Relaxed structures: P4/nmm LiOH(001) on Pnma Sr3SiO(010)

4 cells of LiOH(001) on 1 of Sr3SiO(010), with [010] along [100]; the film is strained by +1.6% and +1.4% in the plane and −1.2% along its normal. The learned potential PET-MAD placed the film on the substrate, for up to three pairs of terminations. DFT then relaxed up to 6 Å on each side of the interface, with the rest of the substrate held and the rest of the film rigid, and the same atoms of each slab alone.

The interface (40 H, 40 Li, 50 O, 10 Si and 30 Sr atoms), relaxed in r2SCAN+rVV10:
170
Lattice="7.1072 0 0 0 7.1204 0 0 0 60.48" pbc="T T F"
O 3.628 3.911 7.63
Sr 5.492 5.003 7.83
Sr 2.027 5.37 7.882
Sr 3.47 2.804 9.671
Sr 7.014 0.597 9.942
Si 0.224 3.663 10.007
Si 3.832 6.901 9.974
Sr 5.518 5.107 12.099
Sr 1.991 5.497 12.086
O 0.019 0.048 12.414
O 3.568 3.507 12.481
Sr 5.12 1.578 12.758
Sr 1.601 1.992 12.763
Si 3.437 0.025 14.958
Si 6.99 3.535 14.958
Sr 3.598 3.958 14.958
Sr 0.044 6.723 14.958
Sr 5.154 1.602 17.182
Sr 1.6 1.958 17.182
O 0 0 17.472
O 3.554 3.56 17.472
Sr 5.507 5.162 17.762
Sr 1.954 5.519 17.762
Sr 7.063 0.398 19.986
Sr 3.509 3.163 19.986
Si 0.117 3.585 19.986
Si 3.671 7.096 19.986
Sr 5.507 5.162 22.21
Sr 1.954 5.519 22.21
O 0 0 22.5
O 3.554 3.56 22.5
Sr 5.154 1.602 22.79
Sr 1.6 1.958 22.79
Si 3.437 0.025 25.014
Si 6.99 3.535 25.014
Sr 3.598 3.958 25.014
Sr 0.044 6.723 25.014
Sr 5.172 1.642 27.175
Sr 1.624 1.953 27.175
O 3.549 3.51 27.502
O 7.103 0.053 27.569
Sr 5.434 5.184 27.854
Sr 1.921 5.451 27.872
Si 0.126 3.656 29.907
Sr 7.054 0.601 30
Si 3.708 6.871 30.066
Sr 3.507 2.803 30.187
Sr 5.404 5.036 32.078
Sr 1.901 5.196 32.067
O 3.582 3.661 32.403
H 5.02 0.334 33.143
H 2.054 0.455 33.188
H 2.457 3.481 33.623
H 4.61 3.493 33.637
O 1.791 7.091 33.992
O 5.309 7.059 33.988
O 1.826 3.699 34.376
O 5.271 3.69 34.381
Li 7.097 0.071 34.784
Li 3.553 0.04 34.918
Li 5.32 1.845 34.974
Li 1.774 1.858 35.02
Li 7.099 3.614 34.977
Li 1.798 5.429 35.172
Li 5.293 5.429 35.165
Li 3.55 3.661 35.409
O 7.097 1.762 35.745
O 3.55 1.74 35.836
O 7.102 5.505 35.802
O 3.544 5.546 35.98
H 7.076 1.69 36.703
H 3.565 1.57 36.782
H 7.101 5.575 36.761
H 3.539 5.715 36.925
H 1.741 0.105 37.299
H 5.333 0.093 37.299
H 1.717 3.635 37.301
H 5.359 3.635 37.3
O 1.762 0.088 38.261
O 5.316 0.088 38.261
O 1.762 3.649 38.261
O 5.316 3.649 38.261
Li 3.539 0.087 39.082
Li 7.092 0.087 39.082
Li 1.762 1.869 39.081
Li 5.316 1.869 39.081
Li 3.539 3.648 39.082
Li 7.092 3.648 39.082
Li 1.762 5.429 39.081
Li 5.316 5.429 39.081
O 3.539 1.868 39.902
O 7.092 1.868 39.902
O 3.539 5.428 39.902
O 7.092 5.428 39.902
H 3.538 1.868 40.866
H 7.092 1.868 40.866
H 3.538 5.428 40.866
H 7.092 5.428 40.866
H 1.762 0.088 41.332
H 5.315 0.088 41.332
H 1.762 3.648 41.332
H 5.315 3.648 41.332
O 1.762 0.088 42.296
O 5.316 0.088 42.296
O 1.762 3.649 42.296
O 5.316 3.649 42.296
Li 3.539 0.087 43.117
Li 7.092 0.087 43.117
Li 1.762 1.869 43.116
Li 5.316 1.869 43.116
Li 3.539 3.648 43.117
Li 7.092 3.648 43.117
Li 1.762 5.429 43.116
Li 5.316 5.429 43.116
O 3.539 1.868 43.937
O 7.092 1.868 43.937
O 3.539 5.428 43.937
O 7.092 5.428 43.937
H 3.538 1.868 44.901
H 7.092 1.868 44.901
H 3.538 5.428 44.901
H 7.092 5.428 44.901
H 1.762 0.088 45.368
H 5.315 0.088 45.368
H 1.762 3.648 45.368
H 5.315 3.648 45.368
O 1.762 0.088 46.331
O 5.316 0.088 46.331
O 1.762 3.649 46.331
O 5.316 3.649 46.331
Li 3.539 0.087 47.153
Li 7.092 0.087 47.153
Li 1.762 1.869 47.152
Li 5.316 1.869 47.152
Li 3.539 3.648 47.153
Li 7.092 3.648 47.153
Li 1.762 5.429 47.152
Li 5.316 5.429 47.152
O 3.539 1.868 47.973
O 7.092 1.868 47.973
O 3.539 5.428 47.973
O 7.092 5.428 47.973
H 3.535 1.862 48.932
H 7.088 1.862 48.932
H 3.535 5.423 48.932
H 7.088 5.423 48.932
H 1.732 0.091 49.364
H 5.286 0.091 49.364
H 1.732 3.651 49.364
H 5.286 3.651 49.364
O 1.742 0.099 50.323
O 5.296 0.099 50.323
O 1.742 3.659 50.323
O 5.296 3.659 50.323
Li 3.517 0.098 51.145
Li 7.071 0.098 51.145
Li 1.743 1.88 51.144
Li 5.297 1.88 51.144
Li 3.517 3.658 51.145
Li 7.071 3.658 51.145
Li 1.743 5.441 51.144
Li 5.297 5.441 51.144
O 3.519 1.878 51.963
O 7.072 1.878 51.963
O 3.519 5.438 51.963
O 7.072 5.438 51.963
H 3.517 1.872 52.921
H 7.071 1.872 52.921
H 3.517 5.432 52.921
H 7.071 5.432 52.921

The strained slab of P4/nmm LiOH(001) alone (40 H, 40 Li and 40 O atoms), relaxed in r2SCAN+rVV10:
120
Lattice="7.1072 0 0 0 7.1204 0 0 0 33.6" pbc="T T F"
H 1.751 0.088 6.99
H 5.307 0.084 6.992
H 1.753 3.643 6.992
H 5.305 3.648 6.993
O 1.755 0.09 7.947
O 5.309 0.089 7.949
O 1.755 3.649 7.949
O 5.309 3.65 7.95
Li 3.531 0.091 8.766
Li 7.085 0.091 8.767
Li 1.754 1.87 8.766
Li 5.308 1.87 8.766
Li 3.531 3.652 8.769
Li 7.085 3.651 8.768
Li 1.754 5.43 8.764
Li 5.308 5.43 8.768
O 3.532 1.871 9.586
O 7.086 1.871 9.586
O 3.531 5.432 9.586
O 7.087 5.432 9.586
H 3.517 1.858 10.546
H 7.071 1.861 10.546
H 3.515 5.424 10.545
H 7.075 5.421 10.546
H 1.747 0.074 10.99
H 5.302 0.075 10.99
H 1.749 3.636 10.99
H 5.3 3.634 10.99
O 1.757 0.083 11.95
O 5.311 0.083 11.95
O 1.757 3.643 11.95
O 5.311 3.643 11.95
Li 3.534 0.082 12.771
Li 7.088 0.082 12.771
Li 1.757 1.863 12.77
Li 5.311 1.863 12.77
Li 3.534 3.642 12.771
Li 7.088 3.642 12.771
Li 1.757 5.424 12.77
Li 5.311 5.424 12.77
O 3.534 1.863 13.591
O 7.088 1.863 13.591
O 3.534 5.423 13.591
O 7.088 5.423 13.591
H 3.534 1.862 14.555
H 7.087 1.862 14.555
H 3.534 5.422 14.555
H 7.087 5.422 14.555
H 1.757 0.083 15.021
H 5.311 0.083 15.021
H 1.757 3.643 15.021
H 5.311 3.643 15.021
O 1.757 0.083 15.986
O 5.311 0.083 15.986
O 1.757 3.643 15.986
O 5.311 3.643 15.986
Li 3.534 0.082 16.807
Li 7.088 0.082 16.807
Li 1.757 1.863 16.806
Li 5.311 1.863 16.806
Li 3.534 3.642 16.807
Li 7.088 3.642 16.807
Li 1.757 5.424 16.806
Li 5.311 5.424 16.806
O 3.534 1.863 17.627
O 7.088 1.863 17.627
O 3.534 5.423 17.627
O 7.088 5.423 17.627
H 3.534 1.862 18.591
H 7.087 1.862 18.591
H 3.534 5.422 18.591
H 7.087 5.422 18.591
H 1.757 0.083 19.057
H 5.311 0.083 19.057
H 1.757 3.643 19.057
H 5.311 3.643 19.057
O 1.757 0.083 20.021
O 5.311 0.083 20.021
O 1.757 3.643 20.021
O 5.311 3.643 20.021
Li 3.534 0.082 20.842
Li 7.088 0.082 20.842
Li 1.757 1.863 20.841
Li 5.311 1.863 20.841
Li 3.534 3.642 20.842
Li 7.088 3.642 20.842
Li 1.757 5.424 20.841
Li 5.311 5.424 20.841
O 3.534 1.863 21.662
O 7.088 1.863 21.662
O 3.534 5.423 21.662
O 7.088 5.423 21.662
H 3.53 1.857 22.622
H 7.084 1.857 22.622
H 3.53 5.417 22.622
H 7.084 5.417 22.622
H 1.728 0.086 23.053
H 5.281 0.086 23.053
H 1.728 3.646 23.053
H 5.281 3.646 23.053
O 1.738 0.093 24.013
O 5.291 0.093 24.013
O 1.738 3.653 24.013
O 5.291 3.653 24.013
Li 3.513 0.092 24.834
Li 7.066 0.092 24.834
Li 1.738 1.875 24.833
Li 5.292 1.875 24.833
Li 3.513 3.652 24.834
Li 7.066 3.652 24.834
Li 1.738 5.435 24.833
Li 5.292 5.435 24.833
O 3.514 1.873 25.653
O 7.068 1.873 25.653
O 3.514 5.433 25.653
O 7.068 5.433 25.653
H 3.512 1.867 26.61
H 7.066 1.867 26.61
H 3.512 5.427 26.61
H 7.066 5.427 26.61
